Relaxed crystal structures

Nb3Be2 (P4/mbm), relaxed in PBE:
{"group": "P4/mbm", "cell": {"a": 6.513, "c": 3.367}, "sites": [["Nb", "4g", 0.1794, 0.6794, 0], ["Nb", "2b", 0, 0, 0.5], ["Be", "4h", 0.3865, 0.8865, 0.5]]}

Ti2NbB2 (P4/mbm), relaxed in r2SCAN:
{"group": "P4/mbm", "cell": {"a": 6.138, "c": 3.196}, "sites": [["Ti", "4g", 0.1807, 0.6807, 0], ["Nb", "2b", 0, 0, 0.5], ["B", "4h", 0.397, 0.897, 0.5]]}

LiNb2B2 (P4/mbm), relaxed in r2SCAN:
{"group": "P4/mbm", "cell": {"a": 5.924, "c": 3.274}, "sites": [["Nb", "4g", 0.1819, 0.6819, 0], ["Li", "2b", 0, 0, 0.5], ["B", "4h", 0.3953, 0.8953, 0.5]]}

Nb2BeB2 (P4/mbm), relaxed in r2SCAN:
{"group": "P4/mbm", "cell": {"a": 5.73, "c": 3.342}, "sites": [["Nb", "4g", 0.1834, 0.6834, 0], ["Be", "2b", 0, 0, 0.5], ["B", "4h", 0.3922, 0.8922, 0.5]]}

Nb2AlB2 (P4/mbm), relaxed in r2SCAN:
{"group": "P4/mbm", "cell": {"a": 5.917, "c": 3.407}, "sites": [["Nb", "4g", 0.1765, 0.6765, 0], ["Al", "2b", 0, 0, 0.5], ["B", "4h", 0.3937, 0.8937, 0.5]]}

TiNb2B2 (P4/mbm), relaxed in r2SCAN:
{"group": "P4/mbm", "cell": {"a": 6.12, "c": 3.279}, "sites": [["Nb", "4g", 0.179, 0.679, 0], ["Ti", "2b", 0, 0, 0.5], ["B", "4h", 0.3945, 0.8945, 0.5]]}

ScNb2B2 (P4/mbm), relaxed in r2SCAN:
{"group": "P4/mbm", "cell": {"a": 6.271, "c": 3.327}, "sites": [["Nb", "4g", 0.1717, 0.6717, 0], ["Sc", "2b", 0, 0, 0.5], ["B", "4h", 0.398, 0.898, 0.5]]}

ZrNb2B2 (P4/mbm), relaxed in r2SCAN:
{"group": "P4/mbm", "cell": {"a": 6.336, "c": 3.326}, "sites": [["Nb", "4g", 0.175, 0.675, 0], ["Zr", "2b", 0, 0, 0.5], ["B", "4h", 0.3988, 0.8988, 0.5]]}

NbBe2B2 (P4/mbm), relaxed in r2SCAN:
{"group": "P4/mbm", "cell": {"a": 6.011, "c": 2.576}, "sites": [["Be", "4g", 0.1718, 0.6718, 0], ["Nb", "2b", 0, 0, 0.5], ["B", "4h", 0.3933, 0.8933, 0.5]]}

Nb2TcB2 (P4/mbm), relaxed in r2SCAN:
{"group": "P4/mbm", "cell": {"a": 6.015, "c": 3.297}, "sites": [["Nb", "4g", 0.1767, 0.6767, 0], ["Tc", "2b", 0, 0, 0.5], ["B", "4h", 0.3895, 0.8895, 0.5]]}
